Relaxed surfaces of Au (P63/mmc)

Miller indices refer to the conventional cell with roughly a = 14.2 Å, c = 4.7 Å. A slab's termination, or an adsorbate's site, needn't be the most stable one. Unless it was free, the lattice is the bulk crystal's, which may come from another functional.

A (30-31) slab (Au176), relaxed in r2SCAN+rVV10:
176
Lattice="14.2135 0 0 7.1068 18.8933 0 0 0 26.3779" pbc="T T F"
Au 14.214 16.829 7.185
Au 11.433 16.872 7.287
Au 16.994 16.872 7.287
Au 14.214 7.129 7.515
Au 2.832 7.19 7.487
Au 5.69 7.206 7.492
Au 8.524 7.206 7.492
Au 11.381 7.19 7.487
Au 14.214 9.909 7.79
Au 5.683 9.969 7.77
Au 8.53 9.969 7.77
Au 11.353 9.958 7.768
Au 17.074 9.958 7.768
Au 5.768 0.304 7.93
Au 8.445 0.304 7.93
Au 3.071 0.396 7.883
Au 11.143 0.396 7.883
Au 2.687 3.003 8.418
Au 5.618 3.008 8.364
Au 8.596 3.008 8.364
Au 11.526 3.003 8.418
Au 14.214 3.097 8.531
Au 7.107 12.237 8.626
Au 12.792 12.216 8.567
Au 15.635 12.216 8.567
Au 9.938 12.293 8.555
Au 18.489 12.293 8.555
Au 12.841 14.983 8.795
Au 15.586 14.983 8.795
Au 10.077 15.094 8.888
Au 18.35 15.094 8.888
Au 7.107 5.33 9.084
Au 4.268 5.352 9.055
Au 9.946 5.352 9.055
Au 12.794 5.367 9.239
Au 15.633 5.367 9.239
Au 4.267 8.267 9.704
Au 7.107 8.274 9.719
Au 9.947 8.267 9.704
Au 12.777 8.273 9.715
Au 15.65 8.273 9.715
Au 14.214 17.438 9.92
Au 11.135 17.545 9.911
Au 17.292 17.545 9.911
Au 7.107 1.453 10.207
Au 4.1 1.469 10.264
Au 10.114 1.469 10.264
Au 11.379 10.634 10.589
Au 14.214 10.604 10.626
Au 17.048 10.634 10.589
Au 5.678 10.688 10.601
Au 8.536 10.688 10.601
Au 5.723 13.654 10.645
Au 8.491 13.654 10.645
Au 11.362 13.493 10.816
Au 14.214 13.499 10.81
Au 17.065 13.493 10.816
Au 5.68 3.827 11.148
Au 8.533 3.827 11.148
Au 2.814 3.856 11.121
Au 11.4 3.856 11.121
Au 14.214 6.535 11.507
Au 5.641 6.606 11.522
Au 8.572 6.606 11.522
Au 2.741 6.578 11.566
Au 11.473 6.578 11.566
Au 7.107 15.897 11.743
Au 9.856 15.908 11.703
Au 12.747 15.862 11.716
Au 15.68 15.862 11.716
Au 18.571 15.908 11.703
Au 12.765 18.756 12.032
Au 15.662 18.756 12.032
Au 9.882 18.777 12.084
Au 18.545 18.777 12.084
Au 4.244 9.009 12.438
Au 9.97 9.009 12.438
Au 12.84 8.903 12.529
Au 15.587 8.903 12.529
Au 7.107 9.008 12.465
Au 7.107 11.962 12.717
Au 9.937 11.911 12.755
Au 12.778 11.893 12.759
Au 15.649 11.893 12.759
Au 18.49 11.911 12.755
Au 4.092 2.237 12.979
Au 7.107 2.192 13.001
Au 10.122 2.237 12.979
Au 4.092 5.012 13.399
Au 10.122 5.012 13.399
Au 7.107 5.057 13.377
Au 5.671 14.249 13.619
Au 8.543 14.249 13.619
Au 11.383 14.232 13.623
Au 17.044 14.232 13.623
Au 14.214 14.18 13.661
Au 8.48 17.24 13.849
Au 19.947 17.24 13.849
Au 11.351 17.133 13.94
Au 14.214 17.134 13.913
Au 17.076 17.133 13.94
Au 2.775 7.365 14.294
Au 5.658 7.386 14.345
Au 8.555 7.386 14.345
Au 11.438 7.365 14.294
Au 14.214 10.246 14.635
Au 11.465 10.234 14.675
Au 16.962 10.234 14.675
Au 5.64 10.28 14.661
Au 8.573 10.28 14.661
Au 2.741 0.671 14.812
Au 11.473 0.671 14.812
Au 5.641 0.643 14.856
Au 8.572 0.643 14.856
Au 14.214 0.714 14.871
Au 5.68 3.422 15.23
Au 8.533 3.422 15.23
Au 2.814 3.393 15.257
Au 11.4 3.393 15.257
Au 7.107 12.643 15.568
Au 9.959 12.65 15.562
Au 18.468 12.65 15.562
Au 12.83 12.489 15.733
Au 15.598 12.489 15.733
Au 7.107 15.538 15.752
Au 9.941 15.508 15.789
Au 12.785 15.455 15.777
Au 15.643 15.455 15.777
Au 18.486 15.508 15.789
Au 4.1 5.78 16.114
Au 10.114 5.78 16.114
Au 7.107 5.796 16.171
Au 4.028 8.597 16.467
Au 10.185 8.597 16.467
Au 7.107 8.705 16.458
Au 8.543 17.869 16.663
Au 11.373 17.875 16.673
Au 14.214 17.869 16.659
Au 17.054 17.875 16.673
Au 19.884 17.869 16.663
Au 1.42 1.882 17.139
Au 12.794 1.882 17.139
Au 4.268 1.897 17.322
Au 7.107 1.919 17.294
Au 9.946 1.897 17.322
Au 11.243 11.049 17.489
Au 17.184 11.049 17.489
Au 5.734 11.16 17.583
Au 8.479 11.16 17.583
Au 14.214 4.152 17.847
Au 11.383 13.849 17.823
Au 17.045 13.849 17.823
Au 5.685 13.926 17.811
Au 8.529 13.926 17.811
Au 14.214 13.906 17.751
Au 2.687 4.246 17.96
Au 5.618 4.241 18.014
Au 8.596 4.241 18.014
Au 11.526 4.246 17.96
Au 5.768 6.945 18.448
Au 8.445 6.945 18.448
Au 3.071 6.853 18.495
Au 11.143 6.853 18.495
Au 7.107 16.233 18.588
Au 9.967 16.184 18.61
Au 12.79 16.174 18.608
Au 15.637 16.174 18.608
Au 18.46 16.184 18.61
Au 5.69 0.043 18.886
Au 8.524 0.043 18.886
Au 2.832 0.059 18.891
Au 11.381 0.059 18.891
Au 14.214 0.12 18.863
Au 4.326 9.27 19.091
Au 9.887 9.27 19.091
Au 7.107 9.314 19.193
